Relaxed surfaces of Cu3As (Pmmn)

Miller indices refer to the conventional cell with roughly a = 4.1 Å, b = 5.2 Å, c = 4.8 Å. A slab's termination, or an adsorbate's site, needn't be the most stable one. Unless it was free, the lattice is the bulk crystal's, which may come from another functional.

A (100) slab (4 As and 12 Cu atoms), relaxed in RPBE:
16
Lattice="4.755 0 0 0 5.3395 0 0 0 20.6409" pbc="T T F"
As 3.89 1.335 7.041
Cu 1.642 0.012 7.136
Cu 1.642 2.658 7.136
Cu 3.946 4.005 7.135
As 0.82 4.005 9.171
Cu 3.122 0.038 9.274
Cu 0.72 1.335 9.261
Cu 3.122 2.631 9.274
Cu 1.633 2.708 11.367
Cu 4.035 4.005 11.38
Cu 1.633 5.301 11.367
As 3.936 1.335 11.47
Cu 0.809 1.335 13.505
Cu 3.113 2.681 13.505
Cu 3.113 5.328 13.505
As 0.865 4.005 13.6

A (100) slab with S added as an adsorbate (8 As, 24 Cu and 1 S atoms), relaxed in RPBE with the first 16 atoms held:
33
Lattice="4.755 5.3395 0 -4.755 5.3395 0 0 0 20.6409" pbc="T T F"
As -0.865 1.335 5.791
As -0.865 6.674 5.791
Cu 1.642 2.658 5.886
Cu -0.809 4.005 5.885
Cu -3.113 5.351 5.886
Cu 1.642 5.351 5.886
Cu 1.642 7.998 5.886
Cu -0.809 9.344 5.885
As 0.82 4.005 7.921
As 0.82 9.344 7.921
Cu 0.72 1.335 8.011
Cu -1.633 2.631 8.024
Cu -1.633 5.378 8.024
Cu 3.122 5.378 8.024
Cu 0.72 6.674 8.011
Cu -1.633 7.971 8.024
As -0.838 1.335 10.108
Cu 1.578 2.668 10.158
Cu -0.752 3.976 10.187
Cu -3.178 5.342 10.158
Cu 1.682 5.288 10.16
As -0.826 6.674 10.172
Cu 1.682 8.061 10.16
Cu -0.752 9.373 10.187
Cu -1.645 5.335 12.233
Cu 0.728 6.674 12.224
Cu -1.645 8.014 12.233
As 0.84 4.045 12.265
As 0.84 9.304 12.265
Cu 0.832 1.335 12.464
Cu -1.783 2.706 12.52
Cu 2.972 5.303 12.52
S -0.829 1.335 14.007

A (100) slab with S added as an adsorbate (8 As, 24 Cu and 1 S atoms), relaxed in RPBE with the first 16 atoms held:
33
Lattice="4.755 5.3395 0 -4.755 5.3395 0 0 0 20.6409" pbc="T T F"
As -0.865 1.335 5.791
As -0.865 6.674 5.791
Cu 1.642 2.658 5.886
Cu -0.809 4.005 5.885
Cu -3.113 5.351 5.886
Cu 1.642 5.351 5.886
Cu 1.642 7.998 5.886
Cu -0.809 9.344 5.885
As 0.82 4.005 7.921
As 0.82 9.344 7.921
Cu 0.72 1.335 8.011
Cu -1.633 2.631 8.024
Cu -1.633 5.378 8.024
Cu 3.122 5.378 8.024
Cu 0.72 6.674 8.011
Cu -1.633 7.971 8.024
Cu 1.588 5.3 10.068
Cu 1.586 8.058 10.066
Cu 1.6 2.706 10.225
Cu -0.798 4.043 10.164
Cu -3.153 5.314 10.228
As -0.917 6.679 10.154
Cu -0.799 9.314 10.163
As -0.737 1.339 10.267
Cu -1.721 2.659 12.217
Cu 3.035 5.357 12.219
Cu 0.758 6.679 12.176
As 0.769 4.122 12.27
As 0.768 9.236 12.27
Cu 0.681 1.341 12.472
Cu -1.527 5.255 12.485
Cu -1.531 8.099 12.477
S -2.398 6.68 13.991

A (100) slab with S added as an adsorbate (8 As, 24 Cu and 1 S atoms), relaxed in RPBE with the first 16 atoms held:
33
Lattice="4.755 5.3395 0 -4.755 5.3395 0 0 0 20.6409" pbc="T T F"
As -0.865 1.335 5.791
As -0.865 6.674 5.791
Cu 1.642 2.658 5.886
Cu -0.809 4.005 5.885
Cu -3.113 5.351 5.886
Cu 1.642 5.351 5.886
Cu 1.642 7.998 5.886
Cu -0.809 9.344 5.885
As 0.82 4.005 7.921
As 0.82 9.344 7.921
Cu 0.72 1.335 8.011
Cu -1.633 2.631 8.024
Cu -1.633 5.378 8.024
Cu 3.122 5.378 8.024
Cu 0.72 6.674 8.011
Cu -1.633 7.971 8.024
As -0.867 1.335 10.105
Cu 1.499 2.681 10.101
Cu -0.774 4.071 10.136
Cu -3.256 5.328 10.101
Cu -0.774 9.278 10.136
Cu 1.675 5.298 10.189
Cu 1.675 8.051 10.189
As -0.645 6.674 10.331
Cu -1.853 5.426 12.178
Cu -1.853 7.923 12.178
As 0.855 4.04 12.279
As 0.855 9.308 12.279
Cu -1.434 2.961 12.362
Cu 3.321 5.048 12.362
Cu 1.292 6.674 12.484
Cu 0.636 1.335 12.6
S 3.354 6.674 13.911
